Crystal record: Mn4GaSi3 (R3)

This crystal was built from Mn4GaGe3 (R3; itself a constructed crystal) by replacing Ge by Si.

How was it computed?
The geometry is from r2SCAN (VASP, 500 eV cutoff) under symmetry constraints. Values from PBEsol (GPAW) and the machine-learned potential SevenNet-l3i5 follow a separate relaxation.

Computing times, on virtual CPUs of a shared Intel Xeon server
Method | k-points | One run
r2SCAN (VASP) | 8×8×8 | not given
PBEsol (GPAW) | 8×8×8 | 2.4 min on 8 CPUs
SevenNet-l3i5 | n/a | under 1 s on 1 CPU
PBEsol+DMFT (w2dynamics) | 8×8×8 | not given
One run is the wall time to compute the 8-atom cell from scratch, at fixed geometry with those k-points, plus any analysis of its bands, orbitals and charges, which differs between methods. DMFT's k-points and times are for primitive cells, which can have fewer atoms, and one run covers its bands and all the iterations of its loop.

r2SCAN tends to overstate a metal's moments. The formation energy's elemental references include antiferromagnetic fcc Mn. The spins were started parallel, and another order may lie lower.

Where are the atoms?
The crystal is trigonal (R3). Its primitive cell in JSON:
{"lattice_angstrom": [[0.0, -2.7137, 3.7532], [-3.2503, -2.7137, -1.8766], [3.2503, -2.7137, -1.8766]], "species": ["Mn", "Mn", "Mn", "Mn", "Ga", "Si", "Si", "Si"], "fractional": [[0.0002, 0.0002, 0.0002], [0.4849, 0.7097, 0.2139], [0.2139, 0.4849, 0.7097], [0.7097, 0.2139, 0.4849], [0.7001, 0.7001, 0.7001], [0.0076, 0.5113, 0.1967], [0.1967, 0.0076, 0.5113], [0.5113, 0.1967, 0.0076]]}

What is known of its stability?
At 0 K, SevenNet-l3i5 finds no imaginary vibration in a supercell of 64 atoms.

What does the calculation predict?
Method | Formation energy (eV/atom) | Spin moment per atom (μB) | Volume per atom (Å³) | Bulk modulus (GPa)
r2SCAN | −0.259 | 1.15 | 12.41 | n/a
PBEsol | −0.408 | 0.59 | 11.72 | n/a
SevenNet-l3i5 | −0.353 | n/a | 11.97 | 145

It has no band gap in r2SCAN, and the states at the Fermi level are mainly Mn d. Dynamical mean-field theory (PBEsol+DMFT in w2dynamics; U = 6 eV and J = 0.76 eV on Mn d) describes the paramagnet at 600 K. Such results depend on U and J. The paramagnet is a metal whose quasiparticles are damped, so its mass enhancement is rough. It has a mass enhancement of 2.6 and unscreened d moments of up to 1.3 μB.